Relaxed point defects in CdZnTe2 (P-4m2)

Each is one defect in a periodic cell, named by the atoms that it adds and removes. Nearby atoms may have rearranged, and its site needn't be the most stable one. Unless it was free, the lattice is the bulk crystal's, which may come from another functional.

Te in place of one Zn atom (Cd24Te49Zn23, charge +2), relaxed in r2SCAN+rVV10:
96
Lattice="0 8.8724 12.6927 8.8724 -13.3086 0 8.8724 13.3086 0" pbc="T T T"
Te 8.641 -11.097 1.56
Te 4.663 2.227 1.565
Te 8.852 -6.626 1.71
Te 4.459 -2.243 1.715
Te 8.882 -2.211 1.715
Te 13.308 -2.212 1.717
Te 8.9 2.222 1.702
Te 13.279 2.219 1.697
Te 4.453 6.687 1.715
Te 8.88 6.652 1.715
Te 13.303 6.651 1.715
Te 8.864 11.061 1.719
Zn 11.086 -6.473 3.069
Zn 11.104 10.908 3.078
Zn 6.631 -6.64 3.168
Zn 6.683 -2.231 3.168
Zn 11.093 -2.171 3.162
Te 2.219 2.222 3.198
Zn 11.09 2.217 3.198
Zn 11.091 6.606 3.167
Zn 6.679 6.668 3.168
Zn 6.64 11.071 3.169
Zn 6.79 2.217 3.267
Zn 15.388 2.217 3.258
Te 6.659 -4.436 4.621
Te 11.094 -4.375 4.636
Te 6.667 -0.014 4.629
Te 11.09 0.015 4.638
Te 15.509 -0.015 4.626
Te 11.091 4.422 4.639
Te 6.669 4.452 4.629
Te 15.517 4.451 4.625
Te 11.097 8.809 4.641
Te 6.659 8.87 4.623
Te 2.226 4.739 4.775
Te 11.089 13.011 4.773
Cd 8.867 -4.426 6.338
Cd 4.45 8.883 6.336
Cd 8.866 8.861 6.339
Cd 13.327 8.861 6.34
Cd 4.533 -0.008 6.42
Cd 8.889 0.006 6.362
Cd 13.289 0.009 6.363
Cd 8.89 4.448 6.361
Cd 13.297 4.448 6.357
Cd 4.545 4.453 6.427
Cd 17.646 4.451 6.419
Cd 8.76 13.301 6.423
Te 8.869 -6.623 8.081
Te 8.87 -2.217 8.058
Te 4.428 2.22 8.078
Te 8.873 2.225 8.058
Te 13.309 2.228 8.06
Te 4.447 6.689 8.083
Te 8.882 6.661 8.062
Te 13.308 6.659 8.061
Te 4.443 11.092 8.057
Te 8.872 11.062 8.078
Te 13.312 11.062 8.076
Te 8.881 15.531 8.077
Zn 6.665 -2.212 9.514
Zn 11.094 -2.204 9.482
Zn 6.674 2.234 9.516
Zn 11.09 2.256 9.503
Zn 2.222 6.633 9.519
Zn 6.68 6.657 9.518
Zn 11.096 6.662 9.514
Zn 15.508 6.659 9.519
Zn 6.645 11.09 9.517
Zn 11.094 11.088 9.527
Zn 6.636 15.545 9.517
Zn 11.091 15.521 9.549
Te 11.094 0.01 10.945
Te 2.223 8.885 10.946
Te 6.635 0.007 10.957
Te 2.221 4.435 10.98
Te 6.657 4.443 10.967
Te 11.093 4.45 10.974
Te 15.529 4.445 10.969
Te 6.677 8.876 10.97
Te 11.091 8.874 10.97
Te 15.51 8.884 10.969
Te 6.681 13.315 10.958
Te 11.092 13.301 10.973
Cd 8.875 0.124 12.61
Cd 4.438 8.751 12.615
Cd 4.44 13.447 12.607
Cd 8.88 22.05 12.612
Cd 4.448 4.408 12.674
Cd 8.873 4.47 12.669
Cd 13.312 4.472 12.671
Cd 8.888 8.865 12.689
Cd 13.297 8.86 12.686
Cd 8.883 13.322 12.689
Cd 13.305 13.322 12.686
Cd 8.867 17.718 12.675

One Zn vacancy (Cd24Te48Zn23, charge -2), relaxed in r2SCAN+rVV10:
95
Lattice="0 8.8724 12.6927 8.8724 -13.3086 0 8.8724 13.3086 0" pbc="T T T"
Cd 8.863 -4.468 0.012
Cd 13.316 -4.466 0.016
Cd 4.43 -4.413 0.014
Cd 8.867 0.002 -0.001
Cd 8.883 8.894 0.014
Cd 8.853 -13.19 0.086
Cd 8.848 -8.992 0.073
Cd 4.464 0.123 0.084
Cd 4.467 4.32 0.072
Te 8.885 -6.676 1.724
Te 4.418 -2.204 1.722
Te 8.864 -2.223 1.714
Te 13.316 -2.221 1.718
Te 8.876 2.221 1.712
Te 13.304 2.218 1.709
Te 4.416 6.634 1.724
Te 8.866 6.651 1.718
Te 13.308 6.65 1.716
Te 8.893 11.103 1.725
Te 9.017 -11.086 1.851
Te 4.287 2.226 1.851
Zn 6.574 2.219 3.068
Zn 15.604 2.215 3.067
Zn 6.67 -6.675 3.176
Zn 6.629 -2.205 3.177
Zn 11.089 -2.217 3.173
Zn 11.091 2.217 3.158
Zn 6.629 6.641 3.176
Zn 11.088 6.638 3.176
Zn 6.682 11.105 3.178
Zn 11.086 -6.723 3.28
Zn 11.092 11.142 3.286
Te 2.224 0.119 4.499
Te 2.22 4.31 4.504
Te 6.656 -4.44 4.634
Te 11.09 -4.421 4.639
Te 6.633 0.013 4.623
Te 11.092 0.004 4.632
Te 15.553 0.015 4.625
Te 6.627 4.422 4.624
Te 11.089 4.422 4.637
Te 15.549 4.418 4.624
Te 11.092 8.844 4.642
Te 6.653 8.872 4.637
Cd 4.32 -0.034 6.273
Cd 8.845 -0.009 6.327
Cd 13.34 -0.007 6.328
Cd 8.84 4.421 6.326
Cd 13.338 4.42 6.328
Cd 0.119 4.472 6.272
Cd 4.315 4.475 6.278
Cd 8.997 13.286 6.272
Cd 8.873 -4.434 6.362
Cd 4.435 8.878 6.362
Cd 8.873 8.871 6.357
Cd 13.311 8.868 6.357
Te 4.432 2.219 8.009
Te 8.874 15.531 8.011
Te 8.873 -6.66 8.07
Te 8.881 -2.212 8.078
Te 8.872 2.208 8.065
Te 13.31 2.208 8.067
Te 8.87 6.637 8.065
Te 13.312 6.636 8.066
Te 4.433 6.652 8.071
Te 4.433 11.1 8.08
Te 8.873 11.1 8.061
Te 13.316 11.094 8.066
Zn 6.654 -2.218 9.533
Zn 6.619 2.21 9.489
Zn 11.09 2.177 9.532
Zn 11.09 6.628 9.522
Zn 2.215 6.695 9.546
Zn 6.646 6.653 9.526
Zn 15.537 6.653 9.528
Zn 6.666 11.096 9.528
Zn 11.093 11.087 9.516
Zn 6.689 15.524 9.497
Zn 11.091 15.541 9.465
Zn 11.092 -2.223 9.571
Te 6.664 0.01 10.975
Te 11.092 -0.003 11.022
Te 2.219 4.436 10.965
Te 6.648 4.425 10.971
Te 11.09 4.417 10.981
Te 15.533 4.428 10.978
Te 2.22 8.877 11.03
Te 6.643 8.869 10.982
Te 11.091 8.859 10.973
Te 15.543 8.866 10.987
Te 6.65 13.32 10.977
Te 11.093 13.323 10.959
Cd 13.316 8.871 12.691
Cd 8.877 13.309 12.682
Cd 13.311 13.307 12.682

One Cd vacancy (Cd23Te48Zn24, charge -2), relaxed in r2SCAN+rVV10:
95
Lattice="0 8.8724 12.6927 8.8724 -13.3086 0 8.8724 13.3086 0" pbc="T T T"
Cd 8.873 -4.46 0
Cd 4.407 -4.414 0.005
Cd 13.338 -4.414 0.007
Cd 4.41 4.407 0.005
Cd 8.873 4.448 0.004
Cd 13.335 4.409 0.006
Cd 8.874 -9.023 0.092
Cd 8.876 9.017 0.095
Te 8.874 -11.359 1.562
Te 8.876 11.357 1.554
Te 8.872 -6.692 1.704
Te 4.407 -2.192 1.712
Te 8.873 -2.229 1.716
Te 13.342 -2.193 1.712
Te 4.405 2.187 1.715
Te 8.875 2.216 1.72
Te 13.342 2.19 1.716
Te 4.439 6.65 1.713
Te 8.876 6.681 1.704
Te 13.306 6.65 1.713
Zn 2.082 2.227 3.095
Zn 6.622 2.209 3.149
Zn 15.666 2.225 3.096
Zn 6.794 11.082 3.09
Zn 10.956 11.085 3.091
Zn 6.659 -6.66 3.176
Zn 11.085 -6.657 3.175
Zn 6.621 -2.22 3.152
Zn 11.125 -2.219 3.151
Zn 11.125 2.212 3.154
Zn 6.664 6.655 3.174
Zn 11.085 6.653 3.179
Te 6.653 -4.435 4.629
Te 11.094 -4.433 4.629
Te 2.209 -0.001 4.612
Te 6.647 -0.004 4.626
Te 11.099 -0.003 4.627
Te 15.538 -0.004 4.609
Te 2.209 4.425 4.619
Te 6.65 4.429 4.63
Te 11.101 4.43 4.637
Te 15.539 4.424 4.619
Te 6.67 8.881 4.617
Te 11.08 8.884 4.618
Cd 4.405 -0.019 6.341
Cd 8.873 -0.038 6.344
Cd 13.344 -0.017 6.34
Cd 8.873 4.424 6.348
Cd 4.458 8.877 6.344
Cd 13.292 8.872 6.347
Cd 8.873 13.315 6.328
Cd 8.873 -8.838 6.358
Cd 8.873 -4.438 6.364
Cd 4.419 4.442 6.353
Cd 13.333 4.444 6.357
Cd 8.876 8.869 6.35
Te 8.875 -6.644 8.086
Te 8.872 -2.228 8.082
Te 4.434 2.211 8.068
Te 8.872 2.203 8.063
Te 13.31 2.21 8.068
Te 8.877 6.648 8.072
Te 4.423 6.664 8.076
Te 13.333 6.664 8.08
Te 4.423 11.081 8.08
Te 8.874 11.092 8.071
Te 13.324 11.078 8.081
Te 8.871 15.53 8.064
Zn 6.653 2.18 9.536
Zn 11.091 2.181 9.537
Zn 6.647 6.656 9.526
Zn 11.11 6.66 9.525
Zn 6.646 11.083 9.524
Zn 11.102 11.084 9.524
Zn 6.658 15.561 9.541
Zn 11.085 15.562 9.539
Zn 6.655 -2.347 9.6
Zn 11.091 -2.347 9.598
Zn 2.225 6.787 9.602
Zn 15.533 6.79 9.613
Te 6.679 -0.029 10.984
Te 11.067 -0.029 10.983
Te 6.646 4.424 10.979
Te 11.101 4.426 10.978
Te 2.193 4.464 10.981
Te 15.554 4.465 10.985
Te 6.625 8.87 10.999
Te 11.128 8.871 10.999
Te 6.647 13.315 10.983
Te 11.098 13.316 10.982
Te 1.938 8.876 11.131
Te 15.813 8.879 11.133
Cd 4.281 8.873 12.594
Cd 13.472 8.873 12.598
Cd 8.877 8.868 12.679
